Relaxed point defects in Sr3WO6 (Cc)

Each is one defect in a periodic cell, named by the atoms that it adds and removes. Nearby atoms may have rearranged, and its site needn't be the most stable one. Unless it was free, the lattice is the bulk crystal's, which may come from another functional.

Na in place of one Sr atom (NaO36Sr17W6, charge -1), loosely relaxed in r2SCAN:
60
Lattice="-10.0741 0 0.0127 -5.037 8.846 0.0063 3.2475 0 -9.6508" pbc="T T T"
Sr -6.711 1.202 -9.624
Sr -7.798 7.578 -9.208
O -10.137 8.277 -8.816
Sr -9.172 4.211 -8.55
Sr -3.989 7.149 -8.428
O 0.931 1.636 -8.3
O -1.74 2.403 -8.309
O -4.128 4.502 -8.344
O -1.382 5.928 -8.304
O -6.327 5.89 -8.162
O -6.633 3.233 -8.102
O -6.014 8.666 -7.968
Na -3.874 1.505 -7.666
O -8.992 6.276 -7.188
W -0.572 1.455 -7.088
W -5.609 4.513 -7.13
W -10.627 7.334 -7.135
O -12.254 8.347 -7.105
O -0.05 3.198 -6.377
Sr -2.374 4.289 -6.408
O -9.607 8.622 -6.235
Sr -7.433 1.817 -6.057
O -4.781 3.082 -6.098
O -4.491 5.853 -6.111
O -2.034 1.276 -5.867
Sr -7.067 7.423 -5.887
O 0.482 0.609 -5.752
O -6.86 4.729 -5.713
O -11.2 6.384 -5.555
Sr -9.138 4.818 -4.929
Sr -3.344 7.602 -4.793
Sr -4.201 1.384 -4.437
O -6.623 0.45 -4.077
O -2.691 3.358 -3.777
Sr -5.229 4.752 -3.821
O -8.369 6.831 -3.795
O -8.243 2.583 -3.74
Sr -0.564 1.484 -3.63
O -5.779 7.439 -3.601
O -2.999 5.884 -3.055
O -10.486 4.752 -2.975
Sr -10.669 7.242 -2.974
O -2.683 0.373 -2.815
O -5.685 2.611 -2.68
W -7.268 1.486 -2.515
W -7.245 7.404 -2.367
O -8.728 0.267 -2.324
W -2.113 4.308 -2.294
O -6.593 5.666 -1.798
O -6.085 0.341 -1.431
O -1.228 2.848 -1.393
O -8.776 7.206 -1.172
O -3.597 3.991 -1.13
Sr -4.118 6.874 -1.067
O -7.91 2.463 -0.986
O -6.281 8.192 -0.861
Sr -3.648 1.231 -0.774
Sr -9.189 4.655 -0.836
O -11.635 5.657 -0.841
Sr -5.896 3.769 -0.42

Na in place of one Sr atom (NaO36Sr17W6, charge +1), loosely relaxed in r2SCAN:
60
Lattice="-10.0741 0 0.0127 -5.037 8.846 0.0063 3.2475 0 -9.6508" pbc="T T T"
Sr -6.789 1.175 -9.597
Sr -7.756 7.724 -9.034
O -10.194 8.264 -8.751
Sr -8.777 4.258 -8.594
Sr -4.105 7.003 -8.575
O -1.765 2.032 -8.49
O -1.601 5.904 -8.508
O 0.972 1.683 -8.376
O -6.408 5.644 -8.347
Na -4.089 1.825 -8.091
O -4.031 4.333 -8.112
O -6.507 3.013 -7.987
O -5.806 8.509 -7.756
W -10.891 7.109 -7.412
W -0.47 1.452 -7.262
O -9.137 6.462 -7.157
W -5.632 4.454 -7.11
O -12.196 8.413 -7.1
O -3.299 0.37 -6.557
O -0.273 3.221 -6.479
O -4.7 5.915 -6.134
O -2.206 1.241 -5.966
Sr -2.56 4.174 -5.992
Sr -7.416 1.904 -5.891
O -4.905 3.149 -5.825
O -7.054 4.684 -5.847
Sr -6.869 7.384 -5.758
O 0.408 0.779 -5.683
O -11.32 6.388 -5.693
Sr -9.277 4.943 -5.054
Sr -3.402 7.653 -4.831
Sr -4.197 1.292 -4.434
O -6.589 0.46 -4.041
Sr -5.544 4.64 -3.771
O -8.391 6.843 -3.779
O -8.089 2.736 -3.578
O -2.705 3.165 -3.593
Sr -0.501 1.663 -3.55
O -5.724 7.246 -3.47
O -3.076 5.759 -3.219
O -10.554 4.704 -3.079
Sr -10.696 7.227 -2.885
O -2.558 0.351 -2.848
O -5.557 2.516 -2.485
O -8.751 0.341 -2.358
W -7.211 1.486 -2.402
W -2.157 4.352 -2.264
W -7.257 7.397 -2.324
O -6.774 5.578 -1.701
O -6.152 0.242 -1.384
O -11.212 2.985 -1.255
Sr -4.069 6.968 -1.278
Sr -9.092 4.586 -1.087
O -8.787 7.276 -1.143
Sr -3.691 1.392 -0.976
O -3.532 4.029 -1
O -11.69 5.814 -0.958
O -7.821 2.398 -0.839
O -6.249 8.115 -0.84
Sr -5.812 3.843 -0.287

Na in place of one Sr atom (NaO36Sr17W6, charge +3), loosely relaxed in r2SCAN:
60
Lattice="-10.0741 0 0.0127 -5.037 8.846 0.0063 3.2475 0 -9.6508" pbc="T T T"
Sr -6.785 1.183 -9.603
Sr -7.706 7.662 -9.219
O -10.178 8.218 -8.87
Sr -8.993 4.156 -8.628
Sr -4.16 7.097 -8.511
O -1.676 2.374 -8.362
O 0.995 1.643 -8.254
O -4.102 4.506 -8.253
O -1.377 5.88 -8.326
O -6.459 5.794 -8.185
O -6.582 3.16 -8.126
O -5.974 8.656 -7.868
Na -3.83 1.604 -7.711
W -10.89 7.313 -7.336
O -12.284 8.451 -7.183
W -0.557 1.497 -7.109
W -5.631 4.459 -7.137
O -8.85 6.907 -6.957
O 0.044 3.254 -6.406
O -9.265 8.266 -6.432
Sr -2.408 4.191 -6.263
Sr -7.534 1.965 -6.071
O -4.589 5.871 -6.084
O -4.85 3.034 -6.042
O -2.061 1.505 -5.897
Sr -6.711 7.442 -5.75
O 0.402 0.649 -5.669
O -6.914 4.67 -5.74
O -11.176 6.486 -5.668
Sr -9.137 4.971 -4.971
Sr -3.374 7.63 -4.827
Sr -4.11 1.209 -4.494
O -6.654 0.537 -4.053
Sr -5.249 4.715 -3.845
O -8.378 6.951 -3.817
Sr -0.683 1.775 -3.72
O -8.19 2.748 -3.694
O -2.882 3.308 -3.665
O -5.687 7.208 -3.457
O -2.947 5.914 -3.17
O -10.546 4.622 -3.075
Sr -10.667 7.195 -2.98
O -2.498 0.366 -2.859
W -7.508 1.487 -2.599
O -8.812 0.267 -2.386
W -2.182 4.376 -2.303
W -7.243 7.37 -2.349
O -5.46 1.926 -2.171
O -6.798 5.549 -1.789
O -5.876 0.621 -1.528
O -1.345 2.935 -1.274
Sr -4.17 6.809 -1.181
O -8.824 7.255 -1.18
O -3.689 4.184 -1.149
O -7.877 2.388 -1.007
Sr -9.18 4.654 -0.92
O -11.635 5.761 -0.934
Sr -3.383 1.305 -0.804
O -6.301 8.115 -0.817
Sr -5.904 3.773 -0.344

Na in place of one Sr atom (NaO36Sr17W6, atomic moments summing to 0.8 μB), loosely relaxed in r2SCAN:
60
Lattice="-10.0741 0 0.0127 -5.037 8.846 0.0063 3.2475 0 -9.6508" pbc="T T T"
Sr -6.822 1.179 -9.617
Sr -7.78 7.605 -9.151
O -10.14 8.342 -8.741
Sr -8.954 4.227 -8.534
Sr -4.086 7.1 -8.514
O 0.896 1.668 -8.354
O -1.389 5.898 -8.406
O -1.811 2.345 -8.282
O -4.096 4.49 -8.286
O -6.445 5.719 -8.245
O -6.503 3.056 -8.015
O -5.965 8.629 -7.927
Na -4.044 1.696 -7.823
W -10.801 7.217 -7.247
O -2.324 8.238 -7.207
W -0.561 1.47 -7.105
W -5.605 4.473 -7.118
O -9.025 6.483 -7.109
O -0.074 3.239 -6.412
O -5.015 0.051 -6.328
Sr -2.401 4.197 -6.294
O -4.625 5.939 -6.152
Sr -7.343 1.742 -6.009
O -4.716 3.168 -5.97
O -2.023 1.23 -5.855
O -6.907 4.682 -5.75
Sr -6.852 7.383 -5.85
O 0.507 0.665 -5.743
O -11.24 6.398 -5.598
Sr -9.138 4.889 -4.955
Sr -3.366 7.606 -4.787
Sr -4.083 1.339 -4.417
O -6.539 0.414 -4.083
Sr -5.302 4.679 -3.806
O -8.375 6.971 -3.849
O -8.114 2.627 -3.687
O -2.616 3.275 -3.708
Sr -0.506 1.567 -3.639
O -5.727 7.336 -3.55
O -3.031 5.811 -3.125
O -10.475 4.761 -3.008
Sr -10.674 7.239 -2.927
O -2.559 0.402 -2.737
O -5.567 2.526 -2.58
W -7.212 1.493 -2.458
O -8.684 0.271 -2.382
W -7.231 7.403 -2.364
W -2.093 4.32 -2.275
O -6.744 5.573 -1.845
O -6.105 0.278 -1.396
O -11.199 2.951 -1.297
Sr -4.03 6.936 -1.173
O -8.765 7.227 -1.176
O -3.532 3.986 -1.069
O -7.84 2.419 -0.933
Sr -9.119 4.633 -0.932
O -11.658 5.753 -0.899
O -6.208 8.066 -0.855
Sr -3.751 1.276 -0.815
Sr -5.833 3.842 -0.368

Na in place of one Sr atom (NaO36Sr17W6, charge +2, atomic moments summing to 0.8 μB), loosely relaxed in r2SCAN:
60
Lattice="-10.0741 0 0.0127 -5.037 8.846 0.0063 3.2475 0 -9.6508" pbc="T T T"
Sr -6.787 1.178 -9.617
Sr -7.735 7.683 -9.101
O -10.157 8.335 -8.694
Sr -8.759 4.292 -8.61
Sr -4.091 6.997 -8.588
O -1.788 2.02 -8.459
O -1.567 5.94 -8.491
O 0.993 1.688 -8.39
O -6.393 5.638 -8.33
Na -4.143 1.839 -8.195
O -4.016 4.316 -8.121
O -6.501 2.995 -7.994
O -5.835 8.52 -7.763
W -10.877 7.148 -7.39
W -0.433 1.46 -7.307
W -5.61 4.414 -7.127
O -9.106 6.515 -7.137
O -12.228 8.418 -7.105
O -3.303 0.41 -6.512
O -0.327 3.189 -6.463
O -4.658 5.878 -6.128
O -2.334 1.229 -5.996
Sr -2.568 4.277 -5.955
Sr -7.421 1.901 -5.886
O -4.879 3.11 -5.849
O -7.029 4.661 -5.844
Sr -6.811 7.242 -5.791
O 0.29 0.759 -5.677
O -11.283 6.442 -5.668
Sr -9.265 4.931 -5.059
Sr -3.423 7.669 -4.81
Sr -4.28 1.327 -4.322
O -6.615 0.468 -4.051
Sr -5.521 4.65 -3.762
O -8.383 6.853 -3.817
O -8.104 2.725 -3.578
O -2.712 3.166 -3.603
Sr -0.489 1.699 -3.506
O -5.724 7.241 -3.497
O -3.077 5.759 -3.223
O -10.563 4.696 -3.097
O -2.545 0.361 -2.885
Sr -10.704 7.215 -2.924
O -5.566 2.526 -2.491
W -7.225 1.485 -2.395
W -7.254 7.402 -2.354
O -8.754 0.338 -2.338
W -2.163 4.348 -2.271
O -6.758 5.598 -1.704
O -6.131 0.252 -1.404
O -11.202 2.999 -1.255
Sr -4.073 6.964 -1.273
O -8.79 7.286 -1.178
Sr -9.08 4.598 -1.111
Sr -3.698 1.358 -0.999
O -3.522 4.02 -0.996
O -11.682 5.818 -0.971
O -6.261 8.136 -0.861
O -7.821 2.4 -0.837
Sr -5.8 3.845 -0.299

As in place of one O atom (AsO35Sr18W6, charge -1), loosely relaxed in r2SCAN:
60
Lattice="-10.0741 0 0.0127 -5.037 8.846 0.0063 3.2475 0 -9.6508" pbc="T T T"
Sr -6.798 1.199 -9.636
Sr -7.641 7.474 -9.159
O -10.091 8.371 -8.852
O -1.746 2.027 -8.564
Sr -8.828 4.167 -8.613
O -6.142 5.597 -8.509
Sr -3.961 7.088 -8.491
O -1.469 6.083 -8.443
O 0.932 1.63 -8.345
O -6.485 3.037 -7.972
O -3.896 4.204 -7.997
Sr -4.016 1.636 -7.82
O -5.925 8.507 -7.745
O -9.029 6.367 -7.341
W -10.707 7.374 -7.275
O -12.306 8.411 -7.258
W -0.554 1.486 -7.156
W -5.573 4.527 -7.102
O -0.211 3.317 -6.652
O -4.509 5.894 -6.152
O -9.734 8.684 -6.232
Sr -7.307 1.674 -6.052
O -2.121 1.451 -5.97
Sr -2.459 4.269 -5.946
O -6.929 5.033 -5.941
O -4.977 3.128 -5.818
O 0.443 0.752 -5.703
O -11.291 6.468 -5.672
Sr -7.093 7.611 -5.738
Sr -9.28 5.068 -5.262
Sr -3.433 7.639 -4.766
Sr -4.324 1.348 -4.323
O -6.648 0.366 -3.918
Sr -5.493 4.665 -3.759
O -8.357 6.726 -3.735
Sr -0.628 1.509 -3.585
As -8.113 3.112 -3.622
O -2.805 3.193 -3.618
O -5.764 7.385 -3.577
O -10.685 4.749 -3.275
O -3.144 5.796 -3.138
Sr -10.663 7.195 -2.972
O -2.681 0.311 -2.902
O -5.454 2.43 -2.32
W -2.155 4.331 -2.311
W -7.245 7.382 -2.329
O -8.756 0.309 -2.2
W -7.174 1.375 -2.231
O -6.57 5.686 -1.661
O -11.196 2.95 -1.363
O -5.989 0.124 -1.338
Sr -9.076 4.56 -1.181
O -8.75 7.211 -1.158
Sr -4.073 6.918 -1.118
O -3.491 4.077 -0.972
O -11.539 5.723 -1.006
Sr -3.676 1.279 -0.884
O -6.288 8.234 -0.886
O -7.724 2.271 -0.613
Sr -5.746 3.889 -0.256

As in place of one O atom (AsO35Sr18W6, charge +1), loosely relaxed in r2SCAN:
60
Lattice="-10.0741 0 0.0127 -5.037 8.846 0.0063 3.2475 0 -9.6508" pbc="T T T"
Sr -6.843 1.151 -9.523
Sr -7.692 7.455 -9.216
O -10.078 8.306 -8.849
Sr -9.197 4.175 -8.614
Sr -3.945 7.063 -8.479
O -1.601 2.416 -8.413
O -6.179 5.831 -8.307
O -1.416 5.981 -8.327
O 1.01 1.62 -8.226
O -4.043 4.261 -8.219
O -6.633 3.227 -8.099
O -5.995 8.672 -7.923
Sr -3.917 1.611 -7.807
O -8.987 6.341 -7.298
W -10.643 7.37 -7.211
O -12.24 8.418 -7.203
W -0.53 1.486 -7.08
W -5.614 4.533 -7.116
O -0.026 3.235 -6.409
Sr -2.345 4.311 -6.31
O -9.647 8.663 -6.219
Sr -7.428 1.816 -6.105
O -4.411 5.815 -6.15
O -2.098 1.409 -5.951
O -4.987 3.042 -5.986
O -6.86 4.97 -5.807
Sr -7.082 7.56 -5.834
O 0.446 0.685 -5.669
O -11.208 6.456 -5.607
Sr -9.202 5.051 -5.185
Sr -3.366 7.615 -4.84
Sr -4.356 1.365 -4.335
O -6.741 0.358 -3.871
Sr -5.215 4.866 -3.872
O -2.856 3.317 -3.763
O -8.34 6.795 -3.795
Sr -0.732 1.486 -3.614
O -5.781 7.485 -3.636
As -7.841 3.272 -3.311
O -10.537 4.539 -3.16
O -2.954 5.899 -3.098
Sr -10.621 7.097 -2.985
O -2.748 0.342 -2.865
O -6.039 2.714 -2.769
W -2.156 4.286 -2.352
W -7.247 7.385 -2.371
O -8.863 0.228 -2.197
W -7.289 1.133 -2.172
O -6.382 5.799 -1.721
O -5.803 0.301 -1.382
O -1.298 2.824 -1.373
O -3.642 4.021 -1.179
O -8.754 7.055 -1.211
Sr -4.137 6.825 -1.062
O -11.573 5.606 -0.938
O -6.4 8.304 -0.858
Sr -9.26 4.509 -0.834
Sr -3.452 1.189 -0.71
O -7.722 2.05 -0.561
Sr -5.891 3.81 -0.448

As in place of one O atom (AsO35Sr18W6, charge +3), loosely relaxed in r2SCAN:
60
Lattice="-10.0741 0 0.0127 -5.037 8.846 0.0063 3.2475 0 -9.6508" pbc="T T T"
Sr -7.052 0.972 -9.6
Sr -7.721 7.469 -9.135
O -10.094 8.342 -8.877
Sr -9.173 4.297 -8.487
Sr -4.163 7.072 -8.434
O 0.93 1.701 -8.282
O -1.638 2.581 -8.344
O -6.349 5.727 -8.263
O -1.237 5.908 -8.324
O -4.066 4.425 -8.23
O -6.448 3.023 -8.067
O -6.034 8.759 -7.985
Sr -3.971 1.661 -7.874
O -2.345 8.275 -7.369
W -10.696 7.429 -7.226
W -0.56 1.536 -7.084
W -5.632 4.444 -7.097
O -8.948 6.604 -7.118
Sr -2.322 4.374 -6.371
O -5.108 0.143 -6.304
Sr -7.32 1.625 -6.185
O -0.023 3.219 -6.237
O -4.546 5.905 -6.142
O -2.123 1.346 -5.96
O -4.783 3.131 -5.935
Sr -6.765 7.425 -5.872
O -6.904 4.825 -5.813
O 0.411 0.628 -5.714
O -11.214 6.516 -5.602
Sr -9.154 5.183 -5.078
Sr -3.331 7.598 -4.879
Sr -4.151 1.223 -4.381
O -8.432 7.343 -3.965
Sr -4.939 4.721 -3.939
O -6.914 0.545 -3.83
Sr -0.587 1.83 -3.758
O -2.764 3.247 -3.664
O -5.803 7.034 -3.466
As -7.372 3.259 -3.343
O -2.839 5.882 -3.163
O -10.44 4.504 -3.094
Sr -10.666 7.109 -2.971
O -5.784 2.599 -2.623
O -2.356 0.463 -2.517
O -7.339 4.766 -2.393
W -7.291 7.492 -2.423
W -2.083 4.306 -2.29
O -8.964 0.318 -2.113
W -7.325 1.112 -2.04
O -5.868 0.191 -1.344
O -1.305 2.883 -1.27
O -8.715 6.964 -1.315
O -3.653 4.145 -1.186
Sr -3.916 6.827 -1.086
O -11.566 5.652 -0.926
O -6.205 7.485 -0.854
Sr -3.734 1.578 -0.757
Sr -9.275 4.442 -0.772
O -7.737 2.26 -0.631
Sr -5.887 4.139 -0.386

As in place of one O atom (AsO35Sr18W6, atomic moments summing to 0.6 μB), loosely relaxed in r2SCAN:
60
Lattice="-10.0741 0 0.0127 -5.037 8.846 0.0063 3.2475 0 -9.6508" pbc="T T T"
Sr -6.816 1.192 -9.593
Sr -7.618 7.488 -9.165
O -10.075 8.354 -8.858
O -1.707 2.048 -8.575
Sr -8.888 4.205 -8.601
O -6.167 5.651 -8.466
Sr -3.952 7.066 -8.497
O -1.437 6.058 -8.42
O 0.962 1.641 -8.32
O -3.932 4.226 -8.063
O -6.518 3.078 -8
Sr -3.995 1.642 -7.804
O -5.902 8.515 -7.72
O -8.998 6.405 -7.305
W -10.694 7.374 -7.261
O -12.306 8.397 -7.252
W -0.544 1.486 -7.15
W -5.585 4.531 -7.106
O -0.19 3.322 -6.635
O -9.771 8.723 -6.223
Sr -7.319 1.688 -6.081
O -4.48 5.868 -6.149
O -2.114 1.467 -5.975
Sr -2.44 4.277 -6.027
O -4.982 3.117 -5.862
O -6.914 5.031 -5.909
O 0.464 0.803 -5.675
O -11.256 6.46 -5.656
Sr -7.143 7.631 -5.744
Sr -9.256 5.044 -5.258
Sr -3.439 7.649 -4.817
Sr -4.375 1.376 -4.314
O -6.706 0.323 -3.867
Sr -5.388 4.786 -3.823
O -8.343 6.704 -3.745
Sr -0.683 1.528 -3.608
O -2.858 3.241 -3.634
O -5.766 7.426 -3.591
As -7.989 3.121 -3.524
O -10.641 4.65 -3.26
O -3.079 5.853 -3.12
Sr -10.639 7.141 -3.007
O -2.718 0.31 -2.935
O -5.649 2.532 -2.466
W -2.161 4.34 -2.316
W -7.254 7.385 -2.342
O -8.822 0.36 -2.212
W -7.181 1.242 -2.162
O -6.48 5.746 -1.666
O -5.861 0.183 -1.358
O -11.251 2.911 -1.363
O -8.756 7.143 -1.182
Sr -9.134 4.555 -1.07
Sr -4.125 6.912 -1.103
O -3.519 4.051 -1.008
O -11.535 5.706 -1.003
Sr -3.523 1.346 -0.869
O -6.357 8.299 -0.888
O -7.717 2.169 -0.582
Sr -5.785 3.862 -0.313

As in place of one O atom (AsO35Sr18W6, charge +2, atomic moments summing to 0.6 μB), loosely relaxed in r2SCAN:
60
Lattice="-10.0741 0 0.0127 -5.037 8.846 0.0063 3.2475 0 -9.6508" pbc="T T T"
Sr -6.867 1.14 -9.541
Sr -7.698 7.445 -9.195
O -10.077 8.324 -8.867
Sr -9.2 4.18 -8.597
Sr -3.965 7.065 -8.476
O -1.604 2.41 -8.392
O -6.21 5.833 -8.255
O -1.412 5.972 -8.337
O 1.009 1.622 -8.218
O -4.052 4.276 -8.216
O -6.61 3.215 -8.117
Sr -3.926 1.62 -7.85
O -5.978 8.663 -7.914
O -8.996 6.354 -7.29
W -10.647 7.381 -7.223
O -12.258 8.413 -7.229
W -0.536 1.471 -7.065
W -5.614 4.518 -7.096
O -0.029 3.225 -6.39
Sr -2.347 4.31 -6.304
Sr -7.424 1.796 -6.179
O -9.68 8.694 -6.245
O -4.447 5.822 -6.134
O -4.958 3.029 -6.005
O -2.101 1.371 -5.943
O -6.887 4.864 -5.774
Sr -7.057 7.51 -5.846
O 0.465 0.7 -5.653
O -11.219 6.483 -5.611
Sr -9.24 5.065 -5.193
Sr -3.354 7.616 -4.853
Sr -4.317 1.377 -4.371
O -6.775 0.476 -3.892
Sr -5.154 4.893 -3.865
O -2.806 3.328 -3.78
O -8.345 6.788 -3.807
Sr -0.76 1.454 -3.615
O -5.782 7.488 -3.621
As -7.765 3.268 -3.304
O -10.473 4.544 -3.109
O -2.911 5.903 -3.098
Sr -10.612 7.085 -2.976
O -2.774 0.327 -2.853
O -6.053 2.782 -2.766
W -7.262 7.371 -2.373
W -2.121 4.28 -2.346
O -8.827 0.16 -2.164
W -7.299 1.105 -2.173
O -6.43 5.747 -1.754
O -1.292 2.798 -1.384
O -5.849 0.316 -1.345
O -3.621 4.006 -1.196
O -8.77 7.052 -1.206
Sr -4.146 6.798 -1.057
O -11.573 5.595 -0.918
O -6.398 8.269 -0.867
Sr -9.266 4.535 -0.771
Sr -3.444 1.201 -0.702
O -7.802 2.219 -0.713
Sr -5.842 3.85 -0.393

Mo in place of one W atom (MoO36Sr18W5, charge +2), loosely relaxed in r2SCAN:
60
Lattice="-10.0741 0 0.0127 -5.037 8.846 0.0063 3.2475 0 -9.6508" pbc="T T T"
Sr -7.537 7.095 -9.228
O -10.162 8.127 -8.836
Sr -9.303 4.1 -8.703
O -1.37 2.44 -8.595
O -5.584 5.493 -8.597
Sr -4.033 7.489 -8.362
Sr -3.623 1.144 -8.335
O 0.98 1.238 -8.255
O -1.435 5.829 -8.136
O -6.835 3.193 -8.028
O -6.385 8.68 -7.847
O -3.97 3.479 -7.581
Mo -5.559 4.236 -7.274
O -8.876 6.186 -7.258
W -0.575 1.451 -7.16
W -10.582 7.253 -7.141
O -12.189 8.241 -6.955
O 0.186 3.085 -6.456
O -9.543 8.671 -6.321
O -4.419 5.832 -6.086
O -5.904 5.863 -6.061
Sr -7.601 1.667 -6.04
O -2.119 1.695 -6.035
Sr -2.139 4.299 -5.959
O 0.235 0.468 -5.728
O -5.886 3.399 -5.61
Sr -7.273 7.897 -5.564
O -10.926 6.394 -5.469
Sr -8.92 4.798 -5.12
Sr -3.39 7.692 -4.663
Sr -4.411 1.587 -4.588
O -6.66 0.523 -3.922
O -3.179 3.521 -3.775
Sr -0.589 1.66 -3.626
Sr -5.42 4.772 -3.577
O -8.265 6.388 -3.556
O -8.133 2.819 -3.454
O -10.723 4.279 -3.472
O -5.713 7.394 -3.441
O -2.812 0.203 -3.217
Sr -10.585 7.262 -3.054
O -2.774 6.072 -3.048
O -5.624 2.546 -2.357
W -2.224 4.346 -2.378
O -8.862 0.483 -2.273
W -7.241 1.508 -2.322
W -7.237 7.449 -2.291
Sr -8.929 4.571 -1.6
O -6.639 5.754 -1.563
O -1.664 2.712 -1.476
O -6.29 0.226 -1.205
O -3.739 4.447 -1.203
Sr -4.139 7.018 -1.182
O -8.807 7.463 -1.173
Sr -3.798 1.273 -1.052
O -11.234 5.345 -1.065
O -6.33 8.328 -0.89
O -7.852 2.468 -0.708
Sr -10.091 1.314 -0.058
Sr -5.913 4.093 -0.065

Mo in place of one W atom (MoO36Sr18W5, charge -1, atomic moments summing to 0.9 μB), loosely relaxed in r2SCAN:
60
Lattice="-10.0741 0 0.0127 -5.037 8.846 0.0063 3.2475 0 -9.6508" pbc="T T T"
Sr -6.949 1.129 -9.623
Sr -7.733 7.5 -9.162
O -10.137 8.345 -8.856
Sr -8.854 4.209 -8.556
O 0.882 1.65 -8.389
O -1.748 2.317 -8.431
O -6.387 5.645 -8.412
O -1.426 6.018 -8.414
Sr -4.045 7.043 -8.427
O -4.022 4.345 -8.148
O -6.487 2.926 -8.03
Sr -4.075 1.665 -7.913
O -5.979 8.62 -7.894
O -9.014 6.389 -7.205
W -10.709 7.368 -7.215
O -12.356 8.353 -7.185
W -0.555 1.498 -7.133
Mo -5.625 4.444 -7.114
O -0.069 3.257 -6.449
O -9.851 8.774 -6.294
Sr -2.447 4.274 -6.155
O -4.618 6.006 -6.119
O -2.09 1.368 -5.969
Sr -7.315 1.799 -5.942
Sr -6.835 7.374 -5.857
O -4.769 3.061 -5.844
O -6.93 4.683 -5.777
O 0.458 0.696 -5.729
O -11.249 6.42 -5.615
Sr -9.172 4.988 -5.04
Sr -3.367 7.622 -4.821
Sr -4.114 1.256 -4.388
O -6.623 0.456 -3.97
O -8.393 7.046 -3.887
Sr -5.326 4.641 -3.835
O -2.646 3.248 -3.695
Sr -0.49 1.67 -3.623
O -8.105 2.701 -3.588
O -5.731 7.314 -3.544
O -3.046 5.806 -3.164
O -10.497 4.737 -3.093
Sr -10.692 7.228 -2.967
O -2.484 0.429 -2.704
O -5.551 2.519 -2.483
W -7.223 1.504 -2.391
W -7.243 7.401 -2.369
O -8.791 0.401 -2.281
W -2.106 4.329 -2.291
O -6.842 5.536 -1.915
O -6.162 0.227 -1.355
O -11.156 2.981 -1.322
Sr -3.998 6.989 -1.161
O -8.811 7.26 -1.232
O -3.495 3.975 -1.06
Sr -9.097 4.577 -1.006
O -11.657 5.763 -0.981
Sr -3.842 1.274 -0.837
O -7.752 2.432 -0.797
O -6.237 7.958 -0.827
Sr -5.765 4.012 -0.329

Mo in place of one W atom (MoO36Sr18W5), loosely relaxed in r2SCAN:
60
Lattice="-10.0741 0 0.0127 -5.037 8.846 0.0063 3.2475 0 -9.6508" pbc="T T T"
Sr -7.752 7.491 -9.166
O -10.138 8.333 -8.846
Sr -9.177 4.293 -8.538
Sr -4.055 7.064 -8.494
O -1.693 2.429 -8.37
O -1.303 5.931 -8.365
O 0.918 1.693 -8.33
O -6.378 5.648 -8.29
O -4.03 4.401 -8.204
O -6.385 2.949 -7.97
O -5.966 8.654 -7.979
Sr -4.018 1.645 -7.949
W -10.7 7.393 -7.185
O -2.324 8.276 -7.224
W -0.543 1.483 -7.112
W -5.603 4.449 -7.1
O -8.969 6.481 -7.125
O -4.946 0.043 -6.304
O -0.078 3.212 -6.337
Sr -2.362 4.31 -6.253
O -4.635 5.929 -6.145
O -2.111 1.256 -6.001
Sr -7.352 1.734 -5.966
O -4.699 3.155 -5.912
O -6.908 4.647 -5.755
Sr -6.854 7.421 -5.847
O 0.447 0.635 -5.731
O -11.226 6.434 -5.596
Sr -9.136 4.966 -4.979
Sr -3.36 7.588 -4.819
Sr -4.119 1.286 -4.382
O -6.661 0.432 -3.962
O -8.405 7.082 -3.888
Sr -5.307 4.655 -3.788
O -2.63 3.268 -3.733
Sr -0.5 1.657 -3.632
O -8.133 2.684 -3.592
O -5.745 7.291 -3.543
O -10.491 4.766 -3.056
O -3.021 5.828 -3.143
Sr -10.694 7.239 -2.941
O -2.509 0.425 -2.705
O -5.581 2.512 -2.52
W -7.249 1.491 -2.403
Mo -7.254 7.403 -2.38
O -8.813 0.391 -2.269
W -2.104 4.319 -2.301
O -6.859 5.537 -1.922
O -6.163 0.246 -1.332
O -11.195 2.951 -1.342
Sr -4.014 6.981 -1.163
O -8.799 7.228 -1.208
O -3.551 3.986 -1.121
Sr -9.129 4.581 -0.994
O -11.657 5.712 -0.913
Sr -3.822 1.254 -0.814
O -7.785 2.424 -0.797
O -6.24 7.983 -0.842
Sr -5.814 3.967 -0.391
Sr -10.176 1.15 0.005

Mo in place of one W atom (MoO36Sr18W5, charge -2, atomic moments summing to 1.8 μB), relaxed in r2SCAN:
60
Lattice="-10.0741 0 0.0127 -5.037 8.846 0.0063 3.2475 0 -9.6508" pbc="T T T"
Sr -6.939 1.125 -9.588
Sr -7.676 7.542 -9.155
O -10.112 8.366 -8.86
O -1.779 2.095 -8.554
Sr -8.748 4.2 -8.542
O -6.355 5.641 -8.475
O 0.857 1.637 -8.416
O -1.427 6.077 -8.43
Sr -4.019 6.973 -8.383
O -6.514 2.912 -8.076
O -3.894 4.307 -8.088
Sr -4.121 1.727 -7.875
O -5.935 8.537 -7.743
W -0.579 1.487 -7.154
O -9.017 6.364 -7.237
W -10.692 7.381 -7.222
O -12.309 8.406 -7.173
Mo -5.61 4.466 -7.105
O -0.129 3.303 -6.573
O -9.739 8.727 -6.292
Sr -2.495 4.288 -6.053
O -4.601 6.02 -6.053
O -2.101 1.508 -5.977
Sr -7.32 1.917 -5.939
O -4.802 3.057 -5.781
Sr -6.859 7.251 -5.841
O 0.466 0.788 -5.703
O -7.003 4.643 -5.728
O -11.246 6.448 -5.613
Sr -9.21 4.955 -5.081
Sr -3.394 7.679 -4.813
Sr -4.139 1.264 -4.4
O -6.622 0.481 -4.002
Sr -5.381 4.637 -3.835
O -8.391 6.937 -3.842
Sr -0.501 1.7 -3.613
O -8.125 2.711 -3.556
O -2.725 3.236 -3.622
O -5.728 7.272 -3.513
O -3.036 5.823 -3.165
O -10.522 4.68 -3.115
Sr -10.694 7.217 -2.999
O -2.475 0.391 -2.782
O -5.554 2.517 -2.466
W -7.222 1.49 -2.391
O -8.794 0.38 -2.308
W -2.125 4.35 -2.268
W -7.245 7.378 -2.348
O -6.829 5.534 -1.834
O -6.164 0.199 -1.403
O -11.205 2.952 -1.313
O -8.822 7.296 -1.228
Sr -4.008 6.983 -1.139
O -3.499 4.036 -1.007
Sr -9.094 4.556 -1.005
O -11.617 5.779 -0.996
Sr -3.751 1.335 -0.907
O -7.764 2.406 -0.802
O -6.26 7.984 -0.815
Sr -5.764 3.968 -0.281
